Relaxed structures: Fm-3m SnTe(100) on I4/mmm Ba3In2O6(001)

4 cells of SnTe(100) on 5 of Ba3In2O6(001), with [01-1] along [2-10]; the film is strained by +4.6% and +4.6% in the plane and −0.9% along its normal. The learned potential PET-MAD placed the film on the substrate, for up to three pairs of terminations. DFT then relaxed up to 6 Å on each side of the interface, with the rest of the substrate held and the rest of the film rigid, and the same atoms of each slab alone.

The interface (45 Ba, 30 In, 90 O, 28 Sn and 28 Te atoms), relaxed in r2SCAN+rVV10:
221
Lattice="4.1927 8.3855 0 -8.3855 4.1927 0 0 0 67.2" pbc="T T F"
O -2.101 2.101 7.598
O -6.293 6.294 7.598
O -2.101 6.294 7.598
O 2.092 6.294 7.598
O -2.101 10.487 7.598
Ba -4.191 4.19 7.92
Ba 0.002 4.19 7.92
Ba -4.191 8.383 7.92
Ba 0.002 8.383 7.92
Ba -4.191 12.575 7.92
In -2.096 2.098 9.658
In -6.289 6.29 9.658
In -2.096 6.29 9.658
In 2.096 6.29 9.658
In -2.096 10.483 9.658
O -0.001 2.096 10.055
O -6.29 4.193 10.058
O -2.097 4.193 10.058
O 2.096 4.193 10.058
O -4.194 6.288 10.055
O -0.001 6.288 10.055
O -2.097 8.386 10.058
O 2.096 8.386 10.058
O -4.194 10.481 10.055
O -0.001 10.481 10.055
Ba -4.194 4.191 11.866
Ba -0.001 4.191 11.866
Ba -4.194 8.384 11.866
Ba -0.001 8.384 11.866
Ba 4.192 8.384 11.866
O -4.193 2.096 13.68
O 0 2.096 13.68
O -6.289 4.193 13.68
O -2.096 4.193 13.68
O 2.096 4.193 13.68
O -4.193 6.289 13.68
O 0 6.289 13.68
O -2.096 8.386 13.68
O 2.096 8.385 13.68
O -4.193 10.482 13.68
In -2.096 2.096 14.074
In -6.289 6.289 14.074
In -2.096 6.289 14.074
In 2.096 6.289 14.074
In -2.096 10.482 14.074
Ba 0 0 15.818
Ba -4.193 4.193 15.818
Ba 0 4.193 15.818
Ba -4.193 8.386 15.818
Ba 0 8.386 15.818
O -2.096 2.096 16.156
O -6.289 6.289 16.156
O -2.096 6.289 16.156
O 2.096 6.289 16.156
O -2.096 10.482 16.156
O 0 0 18.364
O -4.193 4.193 18.364
O 0 4.193 18.364
O -4.193 8.386 18.364
O 0 8.386 18.364
Ba -2.096 2.096 18.702
Ba -6.289 6.289 18.702
Ba -2.096 6.289 18.702
Ba 2.096 6.289 18.702
Ba -2.096 10.482 18.702
In 0 0 20.446
In -4.193 4.193 20.446
In 0 4.193 20.446
In -4.193 8.385 20.446
In 0 8.385 20.446
O -4.193 2.096 20.84
O 0 2.096 20.84
O -6.289 4.193 20.84
O -2.096 4.193 20.84
O 2.096 4.193 20.84
O -4.193 6.289 20.84
O 0 6.289 20.84
O -2.096 8.386 20.84
O 2.096 8.385 20.84
O -4.193 10.482 20.84
Ba -2.096 2.096 22.646
Ba -6.289 6.289 22.646
Ba -2.096 6.289 22.646
Ba 2.096 6.289 22.646
Ba -2.096 10.482 22.646
O -4.193 2.096 24.452
O 0 2.096 24.452
O -6.289 4.193 24.452
O -2.096 4.193 24.452
O 2.096 4.193 24.452
O -4.193 6.289 24.452
O 0 6.289 24.452
O -2.096 8.386 24.452
O 2.096 8.385 24.452
O -4.193 10.482 24.452
In 0 0 24.846
In -4.193 4.193 24.846
In 0 4.193 24.846
In -4.193 8.386 24.846
In 0 8.386 24.846
Ba -2.096 2.096 26.591
Ba -6.289 6.289 26.591
Ba -2.096 6.289 26.591
Ba 2.096 6.289 26.591
Ba -2.096 10.482 26.591
O 0 0 26.929
O -4.193 4.193 26.929
O 0 4.193 26.929
O -4.193 8.385 26.929
O 0 8.385 26.929
O -2.096 2.096 29.137
O -6.289 6.289 29.137
O -2.096 6.289 29.137
O 2.096 6.289 29.137
O -2.096 10.482 29.137
Ba 0 0 29.474
Ba -4.193 4.193 29.474
Ba 0 4.193 29.474
Ba -4.193 8.386 29.474
Ba 0 8.386 29.474
In -2.096 2.096 31.219
In -6.289 6.289 31.219
In -2.096 6.289 31.219
In 2.096 6.289 31.219
In -2.096 10.482 31.219
O -4.193 2.096 31.613
O 0 2.096 31.613
O -6.289 4.193 31.613
O -2.096 4.193 31.613
O 2.096 4.193 31.613
O -4.193 6.289 31.613
O 0 6.289 31.613
O -2.096 8.386 31.613
O 2.096 8.385 31.613
O -4.193 10.482 31.613
Ba -4.168 4.175 33.403
Ba -0.003 4.194 33.424
Ba -4.218 8.405 33.405
Ba 0.034 8.392 33.425
Ba 4.154 8.376 33.425
O -6.306 4.158 35.018
O -2.084 8.423 35.028
O -4.195 6.291 35.103
O -0.029 2.103 35.212
O 0.018 6.28 35.212
O -4.139 2.105 35.273
O 2.061 4.192 35.346
O -4.249 10.471 35.303
O -2.068 4.193 35.362
In -6.294 6.254 35.505
In -2.101 6.325 35.517
O 2.094 8.382 35.457
In -2.098 10.482 35.509
In -2.086 2.075 35.732
In 2.076 6.305 35.738
Ba -0.015 4.194 37.337
Ba -8.119 4.138 37.44
Ba -4.205 4.258 37.377
Ba -4.219 8.285 37.383
Ba -0.27 8.444 37.44
O -6.213 5.988 37.518
O -2.17 6.61 37.528
O -2.062 10.52 37.548
O -1.975 2.243 37.858
O 1.951 6.12 37.858
Sn -1.644 2.16 39.989
Sn 1.584 6.194 39.99
Te -6.228 7.514 40.526
Te -2.229 5.02 40.553
Te -0.145 9.596 40.749
Te -4.117 11.321 40.724
Sn -3.287 8.459 40.849
Sn -5.14 4.086 40.856
Sn -6.238 7.354 43.645
Te -1.093 2.004 43.731
Te -5.386 4.301 43.723
Sn -1.948 5.304 43.68
Te 0.981 6.331 43.721
Te -3.197 8.223 43.723
Sn 0.251 9.275 43.801
Sn -4.255 11.754 43.796
Sn -1.08 2.096 46.924
Sn -5.272 4.192 46.924
Te -2.128 5.24 46.924
Sn 1.017 6.288 46.924
Te -6.32 7.337 46.924
Sn -3.176 8.385 46.924
Te -0.031 9.433 46.924
Te -4.224 11.529 46.924
Te -1.08 2.096 50.064
Te -5.272 4.192 50.064
Sn -2.128 5.24 50.064
Te 1.017 6.288 50.064
Sn -6.32 7.337 50.064
Te -3.176 8.385 50.064
Sn -0.031 9.433 50.064
Sn -4.224 11.529 50.064
Sn -1.08 2.096 53.204
Sn -5.272 4.192 53.204
Te -2.128 5.24 53.204
Sn 1.017 6.288 53.204
Te -6.32 7.337 53.204
Sn -3.176 8.385 53.204
Te -0.031 9.433 53.204
Te -4.224 11.529 53.204
Te -1.188 1.903 56.544
Te -5.381 3.999 56.544
Te 0.908 6.096 56.544
Te -3.285 8.192 56.544
Sn -2.113 5.254 56.568
Sn -6.305 7.35 56.568
Sn -0.016 9.446 56.568
Sn -4.209 11.543 56.568
Sn -1.072 2.201 59.498
Sn -5.264 4.297 59.498
Sn 1.025 6.393 59.498
Sn -3.168 8.49 59.498
Te -2.243 5.023 59.555
Te -6.436 7.12 59.555
Te -0.147 9.216 59.555
Te -4.34 11.313 59.555

The strained slab of Fm-3m SnTe(100) alone (28 Sn and 28 Te atoms), relaxed in r2SCAN+rVV10:
56
Lattice="4.1927 8.3855 0 -8.3855 4.1927 0 0 0 32" pbc="T T F"
Te -2.211 5 6.546
Te -6.137 7.19 6.544
Te 0.152 9.287 6.545
Te -4.307 11.29 6.544
Sn -1.333 2.123 6.63
Sn -5.11 4.362 6.631
Sn 1.18 6.46 6.632
Sn -3.429 8.413 6.63
Sn -2.022 5.303 9.531
Sn -6.463 7.319 9.529
Sn -0.174 9.415 9.53
Sn -4.118 11.591 9.53
Te -0.955 1.957 9.574
Te -5.311 4.001 9.575
Te 0.976 6.098 9.576
Te -3.049 8.246 9.574
Sn -1.07 2.087 12.853
Sn -5.263 4.184 12.853
Te -2.118 5.232 12.853
Sn 1.026 6.28 12.853
Te -6.311 7.328 12.853
Sn -3.166 8.377 12.853
Te -0.022 9.425 12.853
Te -4.215 11.521 12.853
Te -1.07 2.087 15.993
Te -5.263 4.184 15.993
Sn -2.118 5.232 15.993
Te 1.026 6.28 15.993
Sn -6.311 7.328 15.993
Te -3.166 8.377 15.993
Sn -0.022 9.425 15.993
Sn -4.215 11.521 15.993
Sn -1.07 2.087 19.134
Sn -5.263 4.184 19.134
Te -2.118 5.232 19.134
Sn 1.026 6.28 19.134
Te -6.311 7.328 19.134
Sn -3.166 8.377 19.134
Te -0.022 9.425 19.134
Te -4.215 11.521 19.134
Te -1.179 1.895 22.474
Te -5.371 3.991 22.474
Sn -2.103 5.245 22.498
Te 0.918 6.087 22.474
Sn -6.296 7.342 22.498
Te -3.275 8.184 22.474
Sn -0.007 9.438 22.498
Sn -4.199 11.535 22.498
Sn -1.062 2.192 25.428
Sn -5.255 4.289 25.428
Sn 1.034 6.385 25.428
Sn -3.158 8.481 25.428
Te -2.234 5.015 25.484
Te -6.426 7.112 25.484
Te -0.137 9.208 25.484
Te -4.33 11.304 25.484
